Relaxed point defects in BaSr2Mg2Cu2P4 (P-3)

Each is one defect in a periodic cell, named by the atoms that it adds and removes. Nearby atoms may have rearranged, and its site needn't be the most stable one. Unless it was free, the lattice is the bulk crystal's, which may come from another functional.

Mg in place of one P atom (Ba9Cu18Mg19P35Sr18, charge -1), relaxed in r2SCAN:
99
Lattice="10.9696 6.3333 0 0 12.6667 0 0 0 16.1046" pbc="T T T"
Mg 1.197 2.122 0.921
Mg 4.895 4.238 0.913
Mg 1.226 6.316 0.925
Mg 8.534 6.314 0.927
Mg 4.853 8.468 0.931
Mg 1.249 10.574 0.935
Mg 8.556 10.566 0.92
Mg 4.877 12.645 0.948
Mg 8.509 14.791 0.914
P 2.474 4.224 1.687
P 6.076 6.377 1.69
P 2.414 8.42 1.707
P 9.727 8.415 1.7
P 6.142 10.545 1.689
P 2.421 12.708 1.689
P 9.75 12.708 1.688
P 6.073 14.761 1.675
P 9.793 16.881 1.693
Sr 3.623 2.17 3.677
Ba 7.322 4.248 3.684
Sr 3.658 6.353 3.727
Sr 7.312 8.443 3.724
Sr 0.01 8.451 3.701
Ba 10.964 10.554 3.73
Sr 7.379 12.644 3.689
Sr 0.013 12.664 3.729
Ba 3.67 10.546 3.774
P 1.194 2.131 5.91
Cu 2.441 4.206 5.897
P 4.848 4.188 5.905
P 8.517 6.329 5.898
P 1.197 6.353 5.888
Cu 6.114 6.35 5.893
Cu 2.389 8.421 5.89
P 4.904 8.36 5.883
Cu 9.738 8.436 5.895
Cu 6.191 10.419 5.897
P 1.154 10.496 5.86
P 8.564 10.474 5.896
Cu 2.265 12.709 5.904
Cu 9.769 12.688 5.893
P 8.571 14.779 5.924
Cu 6.231 15.005 5.861
Cu 9.766 16.878 5.899
Mg 4.846 12.665 5.951
Sr 7.327 4.242 8.078
Ba 3.653 6.334 8.08
Sr 7.313 8.45 8.081
Sr 3.615 10.485 8.076
Sr 10.949 10.548 8.051
Ba 7.357 12.637 8.064
Ba 0.011 12.67 8.085
Sr 10.965 14.776 8.1
Sr 3.574 2.172 8.158
Cu 4.837 12.632 10.129
P 2.394 4.234 10.243
Cu 4.922 4.232 10.244
Cu 1.196 6.306 10.24
P 6.108 6.314 10.244
Cu 8.523 6.319 10.228
P 2.444 8.466 10.245
P 9.755 8.471 10.241
Cu 8.548 10.547 10.245
P 9.761 12.642 10.236
P 6.113 14.809 10.232
Cu 8.506 14.808 10.226
P 9.715 16.896 10.239
Cu 1.175 2.128 10.266
Cu 4.865 8.464 10.25
Cu 1.23 10.56 10.259
P 6.064 10.551 10.263
P 2.414 12.642 10.304
Sr 7.283 12.666 12.349
Sr 7.312 4.223 12.395
Sr 3.651 6.336 12.376
Sr 10.962 6.33 12.393
Ba 7.307 8.439 12.387
Sr 3.659 10.573 12.382
Sr 10.964 10.556 12.396
Ba 3.668 14.758 12.363
Ba 10.958 14.776 12.378
P 1.177 2.12 14.397
P 4.896 4.257 14.386
P 1.233 6.3 14.396
P 8.543 6.295 14.407
P 4.83 8.455 14.4
P 1.241 10.585 14.402
P 8.559 10.588 14.395
P 4.889 12.628 14.404
P 8.489 14.786 14.392
Mg 2.456 4.21 15.162
Mg 6.086 6.361 15.169
Mg 2.416 8.438 15.173
Mg 9.731 8.434 15.172
Mg 6.115 10.547 15.174
Mg 2.438 12.691 15.174
Mg 9.748 12.693 15.162
Mg 6.069 14.766 15.165
Mg 9.773 16.875 15.172

Mg in place of one P atom (Ba9Cu18Mg19P35Sr18, charge +2, atomic moments summing to 0.3 μB), relaxed in r2SCAN:
99
Lattice="10.9696 6.3333 0 0 12.6667 0 0 0 16.1046" pbc="T T T"
Mg 1.197 2.126 0.895
Mg 4.902 4.242 0.892
Mg 1.224 6.311 0.89
Mg 8.535 6.31 0.89
Mg 4.859 8.453 0.893
Mg 1.238 10.573 0.899
Mg 8.563 10.565 0.892
Mg 4.885 12.643 0.922
Mg 8.517 14.794 0.893
P 2.478 4.229 1.677
P 6.078 6.374 1.681
P 2.412 8.409 1.684
P 9.732 8.414 1.682
P 6.144 10.542 1.688
P 2.427 12.71 1.705
P 9.756 12.706 1.675
P 6.076 14.755 1.69
P 9.796 16.881 1.684
Sr 3.621 2.193 3.582
Sr 10.945 6.333 3.645
Sr 7.339 8.413 3.611
Ba 3.621 10.475 3.624
Sr 7.411 12.654 3.592
Ba 0.006 4.221 3.693
Ba 7.33 4.253 3.651
Sr 3.649 6.332 3.678
Sr 0.005 8.436 3.661
P 1.262 2.116 5.878
Cu 2.455 4.213 5.888
P 4.845 4.189 5.883
P 1.203 6.349 5.885
P 8.516 6.348 5.888
Cu 6.135 6.391 5.89
Cu 2.397 8.429 5.891
P 4.861 8.424 5.897
Cu 9.722 8.425 5.885
Cu 6.266 10.253 5.855
P 1.191 10.489 5.892
P 8.546 10.535 5.878
Cu 2.144 12.645 5.914
Mg 4.859 12.695 5.927
Cu 9.778 12.708 5.884
P 8.574 14.771 5.895
Cu 6.244 15.02 5.89
Cu 9.76 16.898 5.892
Sr 7.321 4.251 8.121
Ba 3.645 6.326 8.099
Ba 10.933 6.336 8.137
Sr 10.965 10.558 8.07
Ba 7.388 12.651 8.14
Sr 10.967 14.763 8.124
Sr 3.584 2.187 8.209
Sr 7.326 8.421 8.155
Sr 3.58 10.464 8.186
P 2.391 4.239 10.239
P 6.106 6.315 10.238
P 2.44 8.458 10.245
P 9.761 8.483 10.238
P 6.057 10.556 10.205
Cu 4.851 12.643 10.177
P 9.77 12.647 10.228
P 6.107 14.811 10.213
Cu 8.511 14.817 10.247
P 9.716 16.89 10.234
Cu 1.179 2.144 10.267
Cu 4.916 4.234 10.257
Cu 1.2 6.311 10.253
Cu 8.515 6.314 10.267
Cu 4.866 8.45 10.261
Cu 8.568 10.55 10.251
Cu 1.219 10.557 10.267
P 2.434 12.646 10.251
Sr 0.001 0.004 12.402
Sr -0.001 4.229 12.414
Sr 7.311 4.224 12.412
Sr 3.653 6.336 12.394
Ba 7.306 8.454 12.394
Sr 3.655 10.566 12.404
Sr 7.299 12.671 12.38
Ba 3.661 14.769 12.386
Ba 10.963 14.781 12.397
P 1.183 2.118 14.389
P 4.902 4.253 14.384
P 1.235 6.299 14.385
P 8.546 6.298 14.384
P 4.834 8.457 14.386
P 1.246 10.592 14.391
P 8.559 10.592 14.383
P 4.892 12.628 14.397
P 8.486 14.786 14.386
Mg 2.461 4.211 15.145
Mg 6.093 6.36 15.145
Mg 2.418 8.438 15.147
Mg 9.732 8.434 15.147
Mg 9.751 12.695 15.146
Mg 6.117 10.547 15.157
Mg 2.446 12.694 15.158
Mg 6.071 14.764 15.157
Mg 9.771 16.878 15.151

Mg in place of one Cu atom (Ba9Cu17Mg19P36Sr18, charge +1), loosely relaxed in r2SCAN:
99
Lattice="10.9696 6.3333 0 0 12.6667 0 0 0 16.1046" pbc="T T T"
Mg 1.193 2.126 0.938
Mg 4.899 4.243 0.904
Mg 1.212 6.309 0.913
Mg 8.514 6.31 0.904
Mg 4.855 8.449 0.908
Mg 1.236 10.566 0.936
Mg 8.553 10.572 0.915
Mg 4.873 12.641 0.938
Mg 8.509 14.79 0.915
P 2.479 4.226 1.694
P 6.073 6.37 1.699
P 2.407 8.404 1.695
P 9.711 8.414 1.695
P 6.139 10.547 1.694
P 9.732 12.707 1.696
P 6.07 14.75 1.694
P 9.781 16.883 1.693
P 2.416 12.705 1.762
Sr 3.691 2.179 3.639
Sr 10.87 6.339 3.642
Sr 3.652 6.339 3.726
Sr 7.304 8.447 3.706
Ba 3.698 10.47 3.662
Ba 10.958 10.559 3.71
Sr 7.331 12.669 3.716
Sr 10.955 14.764 3.7
Ba 7.313 16.874 3.718
P 1.21 2.16 5.929
Cu 2.449 4.219 5.891
P 4.853 4.188 5.885
Cu 6.102 6.347 5.893
P 1.204 6.357 5.889
P 8.511 6.356 5.875
Cu 2.423 8.425 5.892
P 4.907 8.436 5.907
Cu 9.698 8.448 5.89
P 1.17 10.475 5.887
Cu 6.117 10.516 5.89
P 8.51 10.524 5.89
Mg 2.434 12.666 5.889
P 4.92 12.682 5.857
Cu 9.762 12.69 5.891
Cu 6.079 14.785 5.89
P 8.558 14.775 5.899
Cu 9.738 16.868 5.887
Sr 7.309 4.222 8.044
Ba 3.655 6.33 8.064
Ba 10.872 6.331 8.113
Sr 7.317 8.443 8.079
Sr 3.71 10.46 8.129
Sr 10.956 10.576 8.052
Ba 7.328 12.669 8.066
Sr 10.964 14.768 8.082
Sr 3.704 2.201 8.151
P 2.461 12.651 10.126
Cu 1.201 2.147 10.208
P 2.407 4.236 10.219
Cu 4.918 4.241 10.244
Cu 1.207 6.316 10.226
P 6.112 6.315 10.229
Cu 8.503 6.309 10.243
P 2.457 8.469 10.23
Cu 4.876 8.45 10.25
P 9.765 8.484 10.228
Cu 1.252 10.559 10.21
P 6.074 10.562 10.217
Cu 8.564 10.562 10.227
Cu 4.869 12.65 10.209
P 9.769 12.651 10.224
P 6.117 14.813 10.226
Cu 8.519 14.805 10.227
P 9.718 16.89 10.22
Ba 3.645 2.114 12.382
Sr 0.006 4.228 12.399
Sr 3.645 6.326 12.383
Sr 10.967 6.331 12.376
Ba 7.316 8.46 12.392
Sr 3.659 10.559 12.395
Sr 7.313 12.666 12.379
Ba 10.967 14.79 12.387
Sr 7.319 16.885 12.402
P 1.178 2.109 14.408
P 4.897 4.253 14.382
P 1.232 6.299 14.392
P 8.547 6.298 14.385
P 4.83 8.451 14.388
P 1.245 10.597 14.404
P 8.557 10.592 14.392
P 4.882 12.629 14.406
P 8.488 14.784 14.392
Mg 2.455 4.209 15.159
Mg 6.091 6.357 15.155
Mg 2.412 8.435 15.163
Mg 9.726 8.435 15.163
Mg 6.114 10.543 15.163
Mg 2.437 12.692 15.183
Mg 9.75 12.695 15.16
Mg 6.069 14.766 15.161
Mg 9.768 16.878 15.16

Cu in place of one P atom (Ba9Cu19Mg18P35Sr18, charge +2), loosely relaxed in r2SCAN:
99
Lattice="10.9696 6.3333 0 0 12.6667 0 0 0 16.1046" pbc="T T T"
Mg 1.199 2.129 0.92
Mg 4.898 4.236 0.914
Mg 1.223 6.317 0.919
Mg 8.532 6.311 0.9
Mg 4.858 8.464 0.918
Mg 1.243 10.576 0.919
Mg 8.561 10.567 0.913
Mg 4.875 12.644 0.933
Mg 8.512 14.794 0.92
P 2.482 4.227 1.704
P 6.075 6.375 1.695
P 2.419 8.426 1.722
P 9.728 8.413 1.697
P 6.143 10.557 1.724
P 2.426 12.711 1.73
P 9.743 12.705 1.704
P 6.067 14.743 1.724
P 9.797 16.888 1.697
Sr 7.332 8.413 3.632
Sr 3.623 2.161 3.658
Ba 0.006 4.207 3.707
Ba 7.331 4.237 3.672
Sr 3.649 6.338 3.695
Sr 10.942 6.345 3.662
Ba 3.664 10.547 3.701
Sr 7.383 12.669 3.661
Sr 10.965 14.769 3.675
P 1.266 2.11 5.892
Cu 2.448 4.222 5.893
P 4.846 4.187 5.894
P 8.513 6.346 5.896
P 1.201 6.352 5.892
Cu 6.129 6.38 5.895
Cu 2.396 8.435 5.895
P 4.863 8.415 5.911
Cu 9.697 8.424 5.894
Cu 6.244 10.256 5.899
P 1.197 10.497 5.904
P 8.528 10.542 5.878
Cu 2.219 12.654 5.902
Cu 9.776 12.707 5.891
Cu 4.839 12.75 5.912
P 8.568 14.766 5.893
Cu 6.196 14.956 5.883
Cu 9.757 16.893 5.895
Sr 3.616 2.165 8.142
Sr 7.317 4.248 8.112
Ba 3.644 6.322 8.101
Ba 10.935 6.334 8.123
Sr 3.61 10.48 8.13
Sr 10.96 10.556 8.069
Ba 7.316 12.655 8.078
Sr 10.963 14.762 8.121
Sr 7.329 8.406 8.167
Cu 1.194 2.142 10.245
P 2.395 4.23 10.222
Cu 4.904 4.226 10.242
Cu 1.194 6.307 10.237
P 6.104 6.312 10.245
P 2.445 8.468 10.238
P 9.765 8.482 10.24
Cu 1.232 10.557 10.248
P 6.056 10.56 10.196
Cu 8.557 10.559 10.229
P 2.454 12.646 10.205
Cu 4.854 12.645 10.201
P 9.752 12.648 10.206
P 6.1 14.804 10.193
Cu 8.507 14.803 10.226
P 9.717 16.888 10.231
Cu 8.516 6.308 10.272
Cu 4.861 8.46 10.254
Ba 3.654 2.121 12.398
Sr -0.001 4.226 12.418
Sr 3.647 6.327 12.399
Sr 10.967 6.333 12.402
Ba 7.311 8.464 12.407
Sr 3.655 10.561 12.414
Sr 7.306 12.668 12.387
Ba 10.957 14.783 12.406
Sr 7.312 16.882 12.417
P 1.18 2.116 14.404
P 4.898 4.253 14.398
P 1.236 6.304 14.404
P 8.546 6.298 14.391
P 4.831 8.456 14.401
P 1.245 10.594 14.401
P 8.554 10.596 14.399
P 4.891 12.63 14.407
P 8.483 14.781 14.404
Mg 2.457 4.213 15.163
Mg 6.091 6.36 15.16
Mg 2.417 8.443 15.169
Mg 9.729 8.437 15.16
Mg 6.114 10.547 15.173
Mg 2.443 12.693 15.175
Mg 9.753 12.695 15.165
Mg 6.068 14.766 15.173
Mg 9.77 16.876 15.16

Cu in place of one P atom (Ba9Cu19Mg18P35Sr18, charge -2), loosely relaxed in r2SCAN:
99
Lattice="10.9696 6.3333 0 0 12.6667 0 0 0 16.1046" pbc="T T T"
Mg 1.203 2.125 0.947
Mg 4.897 4.232 0.934
Mg 1.227 6.318 0.946
Mg 8.533 6.315 0.929
Mg 4.854 8.478 0.947
Mg 8.554 10.569 0.936
Mg 8.507 14.792 0.937
Mg 1.254 10.576 0.951
Mg 4.876 12.646 0.959
P 2.486 4.219 1.706
P 6.077 6.378 1.691
P 2.423 8.432 1.724
P 9.724 8.411 1.704
P 6.142 10.552 1.694
P 2.423 12.708 1.705
P 9.741 12.708 1.7
P 6.071 14.754 1.697
P 9.795 16.889 1.694
Ba 0.001 4.209 3.737
Ba 7.323 4.233 3.706
Sr 3.661 6.36 3.744
Sr 0.001 8.456 3.719
Sr 7.295 8.458 3.743
Sr 0.027 12.67 3.761
Sr 7.32 12.652 3.78
Sr 3.656 14.772 3.782
Ba 3.729 10.661 3.86
P 1.148 10.496 5.846
P 1.197 2.131 5.904
Cu 2.436 4.214 5.897
P 4.854 4.196 5.895
Cu 6.109 6.347 5.893
P 8.519 6.338 5.901
P 1.197 6.357 5.883
Cu 2.395 8.429 5.881
P 4.903 8.356 5.867
Cu 9.746 8.443 5.893
Cu 6.161 10.467 5.896
P 8.566 10.477 5.897
Cu 4.863 12.594 5.921
Cu 2.376 12.719 5.942
Cu 9.765 12.687 5.899
P 8.57 14.786 5.929
Cu 6.185 14.939 5.854
Cu 9.765 16.875 5.898
Sr 3.625 2.097 8.041
Sr 3.642 10.531 7.982
Sr 10.948 10.55 8.045
Ba 7.23 12.647 7.965
Sr 7.33 4.237 8.052
Ba 3.655 6.336 8.062
Sr 7.308 8.464 8.058
Ba 0.034 12.672 8.06
Sr 10.958 14.777 8.078
Cu 1.196 2.123 10.237
P 2.4 4.225 10.222
Cu 4.904 4.219 10.214
Cu 1.191 6.306 10.219
P 6.104 6.308 10.244
Cu 8.523 6.32 10.213
P 2.445 8.467 10.245
Cu 4.856 8.474 10.231
P 9.76 8.472 10.24
Cu 1.245 10.555 10.23
Cu 8.531 10.557 10.206
Cu 4.832 12.63 10.161
P 9.739 12.643 10.213
P 6.104 14.803 10.222
Cu 8.498 14.788 10.204
P 9.712 16.894 10.229
P 6.059 10.557 10.251
P 2.422 12.639 10.285
Sr 7.286 12.653 12.345
Sr 3.647 6.322 12.368
Ba 7.307 8.455 12.388
Sr 10.965 10.548 12.383
Sr 3.658 10.57 12.385
Ba 3.652 14.769 12.373
Ba 10.951 14.781 12.379
Sr 7.312 16.882 12.385
Sr 10.965 18.992 12.382
P 1.175 2.118 14.412
P 4.895 4.257 14.396
P 1.234 6.301 14.406
P 8.544 6.297 14.401
P 4.828 8.453 14.402
P 1.241 10.588 14.407
P 8.558 10.591 14.401
P 4.889 12.631 14.413
P 8.486 14.781 14.401
Mg 2.455 4.208 15.174
Mg 6.087 6.361 15.173
Mg 2.414 8.439 15.184
Mg 9.729 8.436 15.178
Mg 6.115 10.546 15.177
Mg 2.438 12.693 15.183
Mg 9.751 12.692 15.175
Mg 6.068 14.768 15.177
Mg 9.771 16.872 15.173

Cu in place of one P atom (Ba9Cu19Mg18P35Sr18, charge -1, atomic moments summing to 0.3 μB), loosely relaxed in r2SCAN:
99
Lattice="10.9696 6.3333 0 0 12.6667 0 0 0 16.1046" pbc="T T T"
Mg 1.202 2.125 0.941
Mg 4.893 4.233 0.934
Mg 1.226 6.317 0.94
Mg 8.533 6.316 0.927
Mg 4.853 8.473 0.948
Mg 8.553 10.569 0.932
Mg 8.509 14.788 0.936
Mg 1.253 10.574 0.951
Mg 4.876 12.646 0.953
P 2.481 4.22 1.711
P 6.079 6.376 1.702
P 2.42 8.427 1.731
P 9.725 8.412 1.708
P 6.14 10.55 1.698
P 2.423 12.708 1.71
P 9.742 12.706 1.705
P 6.07 14.755 1.702
P 9.794 16.889 1.704
Sr 3.66 6.355 3.741
Sr 0.001 8.447 3.714
Sr 7.301 8.463 3.735
Ba 10.966 10.542 3.741
Ba 7.319 16.891 3.703
Ba 3.714 10.641 3.834
Sr 7.315 12.645 3.764
Sr 0.026 12.678 3.755
Sr 3.653 14.769 3.767
P 1.196 2.132 5.91
Cu 2.434 4.214 5.898
P 4.846 4.187 5.898
Cu 6.11 6.349 5.896
P 8.515 6.335 5.901
P 1.193 6.354 5.893
Cu 2.392 8.425 5.889
P 4.899 8.37 5.888
Cu 9.742 8.439 5.898
P 1.157 10.493 5.882
Cu 6.167 10.467 5.887
P 8.564 10.476 5.905
Cu 4.858 12.588 5.91
Cu 2.369 12.723 5.933
Cu 9.763 12.683 5.898
P 8.561 14.77 5.913
Cu 6.192 14.954 5.867
Cu 9.761 16.87 5.897
Sr 10.945 10.548 8.041
Sr 3.658 10.553 7.998
Ba 7.24 12.648 7.986
Sr 3.632 14.761 8.048
Sr 7.319 4.235 8.071
Ba 3.648 6.334 8.07
Sr 7.309 8.462 8.064
Ba 0.025 12.669 8.065
Sr 10.961 14.77 8.087
Cu 1.198 2.128 10.233
P 2.4 4.223 10.217
Cu 4.903 4.221 10.215
Cu 1.192 6.303 10.222
P 6.107 6.314 10.229
Cu 8.524 6.321 10.215
P 2.447 8.471 10.231
Cu 4.855 8.476 10.222
P 9.76 8.476 10.231
Cu 1.249 10.557 10.222
P 6.059 10.558 10.238
Cu 8.536 10.562 10.207
Cu 4.842 12.637 10.185
P 9.745 12.644 10.211
P 6.102 14.804 10.214
Cu 8.5 14.789 10.208
P 9.715 16.894 10.216
P 2.433 12.642 10.273
Sr 3.65 6.331 12.369
Ba 7.304 8.456 12.379
Sr 3.657 10.565 12.387
Sr 10.962 10.556 12.386
Sr 7.288 12.661 12.355
Ba 3.665 14.776 12.375
Ba 10.956 14.784 12.375
Sr 7.311 16.882 12.385
Sr 10.966 18.989 12.377
P 1.176 2.119 14.403
P 4.897 4.257 14.395
P 1.235 6.303 14.4
P 8.544 6.296 14.397
P 4.83 8.454 14.402
P 1.242 10.587 14.406
P 8.558 10.59 14.396
P 4.887 12.631 14.407
P 8.488 14.783 14.399
Mg 2.456 4.212 15.175
Mg 6.088 6.362 15.175
Mg 2.416 8.439 15.185
Mg 9.729 8.436 15.176
Mg 6.114 10.547 15.177
Mg 2.437 12.693 15.183
Mg 9.753 12.692 15.174
Mg 6.069 14.767 15.176
Mg 9.772 16.874 15.176

Cu in place of one Ba atom (Ba8Cu19Mg18P36Sr18, charge -1), loosely relaxed in r2SCAN:
99
Lattice="10.9696 6.3333 0 0 12.6667 0 0 0 16.1046" pbc="T T T"
Mg 1.224 2.073 0.925
Mg 1.245 6.351 0.924
Mg 8.499 10.568 0.923
Mg 4.856 4.235 0.961
Mg 8.553 6.347 0.962
Mg 4.857 8.452 0.958
Mg 1.233 10.566 0.956
Mg 4.877 12.646 0.958
Mg 8.531 14.755 0.965
P 2.374 4.211 1.722
P 6.077 6.374 1.728
P 2.415 8.419 1.715
P 9.777 8.503 1.722
P 6.124 10.55 1.712
P 9.785 12.612 1.724
P 2.427 12.69 1.712
P 6.064 14.742 1.728
P 9.795 16.885 1.727
Cu 0 4.225 2.045
Sr 3.565 2.142 3.749
Sr 0.002 8.346 3.748
Sr 7.388 8.499 3.749
Ba 3.66 10.55 3.746
Ba 7.317 16.877 3.731
Sr 0.014 0.099 3.77
Sr 3.568 6.298 3.77
Sr 7.391 12.614 3.771
Cu 2.344 4.205 5.847
Cu 9.807 12.588 5.849
P 4.839 4.192 5.869
P 1.197 6.341 5.938
Cu 6.109 6.36 5.865
P 8.527 6.365 5.864
Cu 2.392 8.426 5.899
P 4.905 8.434 5.895
Cu 9.783 8.528 5.854
P 1.197 10.523 5.887
Cu 6.123 10.524 5.901
P 8.523 10.526 5.943
Cu 2.446 12.701 5.901
P 4.861 12.688 5.896
Cu 6.056 14.773 5.867
P 8.568 14.753 5.878
Cu 9.769 16.855 5.863
P 1.242 2.111 5.952
Sr 3.638 2.134 8.042
Sr 0 4.224 7.989
Sr 7.312 4.222 8.007
Ba 3.651 6.317 8.037
Ba 10.956 6.347 8.036
Sr 7.344 8.451 8.042
Sr 3.655 10.559 8.03
Ba 7.336 12.674 8.037
Sr 10.963 14.751 8.043
Cu 1.204 2.142 10.217
P 2.412 4.234 10.23
Cu 4.911 4.226 10.217
Cu 1.207 6.313 10.216
P 6.114 6.31 10.224
Cu 8.519 6.311 10.217
P 2.459 8.475 10.223
Cu 4.866 8.471 10.211
P 9.769 8.472 10.24
Cu 1.246 10.558 10.211
P 6.066 10.566 10.214
Cu 8.566 10.559 10.216
P 2.452 12.647 10.224
P 9.766 12.649 10.238
Cu 4.865 12.653 10.211
P 6.116 14.814 10.224
Cu 8.518 14.811 10.218
P 9.718 16.897 10.215
Ba 3.654 2.123 12.377
Sr 0.006 4.225 12.375
Sr 3.651 6.327 12.366
Ba 7.311 8.454 12.378
Sr 3.661 10.558 12.378
Sr -0.001 12.664 12.366
Sr 7.316 12.661 12.365
Ba 10.966 14.787 12.378
Sr 7.32 16.89 12.401
P 1.182 2.101 14.39
P 4.893 4.257 14.426
P 1.244 6.306 14.392
P 8.553 6.308 14.427
P 4.835 8.444 14.406
P 1.238 10.589 14.405
P 8.545 10.591 14.388
P 4.896 12.634 14.407
P 8.497 14.773 14.429
Mg 2.431 4.205 15.177
Mg 6.1 6.354 15.201
Mg 2.423 8.449 15.171
Mg 9.742 8.459 15.18
Mg 6.097 10.541 15.169
Mg 2.449 12.674 15.171
Mg 9.767 12.668 15.18
Mg 6.076 14.772 15.2
Mg 9.764 16.877 15.199

Cu in place of one Sr atom (Ba9Cu19Mg18P36Sr17, charge -1), loosely relaxed in r2SCAN:
99
Lattice="10.9696 6.3333 0 0 12.6667 0 0 0 16.1046" pbc="T T T"
Mg 1.222 2.176 0.895
Mg 8.47 6.303 0.893
Mg 1.277 10.516 0.892
Mg 8.557 10.55 0.939
Mg 4.857 12.645 0.941
Mg 8.524 14.805 0.942
Mg 4.904 4.228 0.959
Mg 1.208 6.303 0.959
Mg 4.855 8.466 0.959
P 2.483 4.22 1.71
P 6.069 6.372 1.71
P 2.414 8.402 1.711
P 9.746 8.353 1.659
P 6.128 10.55 1.731
P 2.359 12.708 1.658
P 9.737 12.698 1.731
P 6.071 14.75 1.733
P 9.832 16.933 1.654
Cu 0 -0.001 1.977
Sr 7.315 12.672 3.744
Ba 7.423 16.95 3.75
Sr 3.584 2.079 3.751
Ba 0.01 4.088 3.751
Sr 3.656 6.334 3.766
Sr 7.368 8.396 3.753
Sr 0.002 8.516 3.751
Ba 3.544 10.601 3.752
Cu 2.454 4.193 5.908
P 4.865 4.192 5.866
P 1.198 6.343 5.869
Cu 6.104 6.354 5.91
Cu 2.4 8.437 5.912
P 4.897 8.444 5.886
Cu 9.751 8.383 5.917
Cu 6.098 10.527 5.858
P 8.514 10.511 5.874
Cu 2.384 12.691 5.914
P 4.848 12.691 5.871
Cu 9.767 12.678 5.86
Cu 6.067 14.782 5.859
P 8.57 14.775 5.876
Cu 9.798 16.917 5.919
P 1.269 2.14 6.036
P 8.472 6.354 6.032
P 1.22 10.488 6.033
Ba 0.001 0.004 8.044
Ba 3.656 6.334 8.046
Sr 10.965 10.547 8.033
Sr 3.646 10.568 8.029
Ba 7.314 12.667 8.029
Sr 7.325 16.891 8.031
Sr 7.32 8.448 8.063
Sr 3.659 14.774 8.065
Sr 10.963 14.782 8.063
Cu 1.207 2.142 10.224
P 2.412 4.238 10.226
Cu 4.908 4.228 10.216
Cu 1.208 6.315 10.216
P 6.104 6.314 10.237
Cu 8.519 6.314 10.221
P 2.46 8.471 10.236
Cu 4.861 8.474 10.216
P 9.766 8.48 10.247
Cu 1.25 10.557 10.221
P 6.066 10.57 10.214
Cu 8.561 10.561 10.219
P 2.458 12.647 10.247
P 9.762 12.646 10.222
Cu 4.867 12.651 10.218
P 6.117 14.806 10.221
Cu 8.518 14.803 10.219
P 9.72 16.893 10.238
Sr 10.968 18.994 12.348
Ba 3.658 2.126 12.375
Sr 0.005 4.225 12.384
Sr 3.653 6.329 12.362
Ba 7.306 8.458 12.374
Sr 3.661 10.558 12.382
Sr 7.313 12.664 12.371
Ba 10.966 14.779 12.375
Sr 7.319 16.89 12.384
P 1.181 2.129 14.373
P 4.904 4.253 14.407
P 1.231 6.296 14.408
P 8.532 6.295 14.37
P 4.835 8.453 14.407
P 1.257 10.576 14.37
P 8.554 10.59 14.407
P 4.895 12.634 14.409
P 8.492 14.78 14.411
Mg 9.782 16.887 15.148
Mg 2.469 4.223 15.164
Mg 6.076 6.361 15.166
Mg 2.424 8.415 15.166
Mg 9.731 8.421 15.151
Mg 6.112 10.546 15.189
Mg 2.426 12.693 15.151
Mg 9.75 12.688 15.191
Mg 6.077 14.768 15.192

Cu in place of one Mg atom (Ba9Cu19Mg17P36Sr18, charge -1), loosely relaxed in r2SCAN:
99
Lattice="10.9696 6.3333 0 0 12.6667 0 0 0 16.1046" pbc="T T T"
Mg 1.224 2.092 0.932
Mg 4.912 4.198 0.929
Mg 1.221 6.305 0.928
Mg 8.532 6.311 0.932
Mg 4.869 8.489 0.931
Mg 1.264 10.596 0.932
Mg 8.524 10.569 0.932
Mg 8.485 14.784 0.935
Cu 4.876 12.655 1.283
P 2.484 4.215 1.705
P 6.077 6.371 1.705
P 2.411 8.408 1.707
P 9.73 8.41 1.707
P 6.102 10.619 1.699
P 2.5 12.706 1.706
P 9.74 12.702 1.705
P 6.039 14.684 1.713
P 9.798 16.885 1.705
Ba 0.005 4.212 3.714
Sr 3.654 6.332 3.723
Sr 7.299 8.462 3.693
Ba 3.67 10.57 3.693
Sr 0.025 12.669 3.715
Sr 7.282 12.668 3.688
Sr 3.665 14.74 3.676
Sr 10.961 14.77 3.704
Ba 7.309 16.85 3.701
P 1.245 2.101 5.893
Cu 2.456 4.181 5.878
P 4.857 4.188 5.881
Cu 6.109 6.349 5.873
P 8.514 6.348 5.869
P 1.202 6.352 5.88
Cu 2.411 8.445 5.882
P 4.904 8.436 5.89
Cu 9.713 8.437 5.876
P 1.2 10.522 5.883
Cu 6.105 10.53 5.889
P 8.513 10.523 5.882
Cu 2.45 12.683 5.892
P 4.856 12.683 5.913
Cu 9.756 12.682 5.879
Cu 6.059 14.77 5.888
P 8.56 14.767 5.893
Cu 9.759 16.86 5.873
Sr -0.001 4.222 8.025
Sr 7.313 4.223 8.027
Ba 3.657 6.33 8.043
Ba 10.962 6.333 8.044
Sr 3.655 10.558 8.032
Ba 7.32 12.668 8.048
Sr 0 8.443 8.058
Sr 7.317 8.442 8.06
Sr 3.657 14.774 8.064
Cu 1.201 2.14 10.208
P 2.403 4.238 10.19
Cu 4.913 4.232 10.207
Cu 1.209 6.32 10.209
P 6.115 6.315 10.223
Cu 8.522 6.316 10.224
P 2.453 8.472 10.211
Cu 4.866 8.466 10.208
P 9.769 8.474 10.222
Cu 1.244 10.559 10.208
P 6.071 10.551 10.17
Cu 8.569 10.555 10.208
P 2.449 12.647 10.189
Cu 4.865 12.646 10.203
P 9.775 12.649 10.21
P 6.115 14.818 10.187
Cu 8.519 14.812 10.21
P 9.722 16.897 10.209
Ba 3.652 2.134 12.364
Sr 0.005 4.223 12.401
Sr 3.659 6.33 12.38
Ba 7.302 8.481 12.401
Sr 3.665 10.557 12.375
Sr 0.023 12.662 12.396
Sr 7.314 12.663 12.358
Ba 10.96 14.795 12.392
Sr 7.312 16.871 12.415
P 4.904 12.62 14.181
P 1.198 2.098 14.407
P 4.908 4.233 14.408
P 1.238 6.296 14.394
P 8.551 6.298 14.398
P 4.837 8.46 14.407
P 1.262 10.599 14.408
P 8.551 10.591 14.406
P 8.475 14.776 14.412
Mg 2.463 4.201 15.172
Mg 6.084 6.354 15.177
Mg 2.421 8.439 15.174
Mg 9.743 8.442 15.178
Mg 6.049 10.665 15.216
Mg 2.603 12.681 15.22
Mg 9.749 12.689 15.173
Mg 6.007 14.628 15.221
Mg 9.779 16.868 15.176
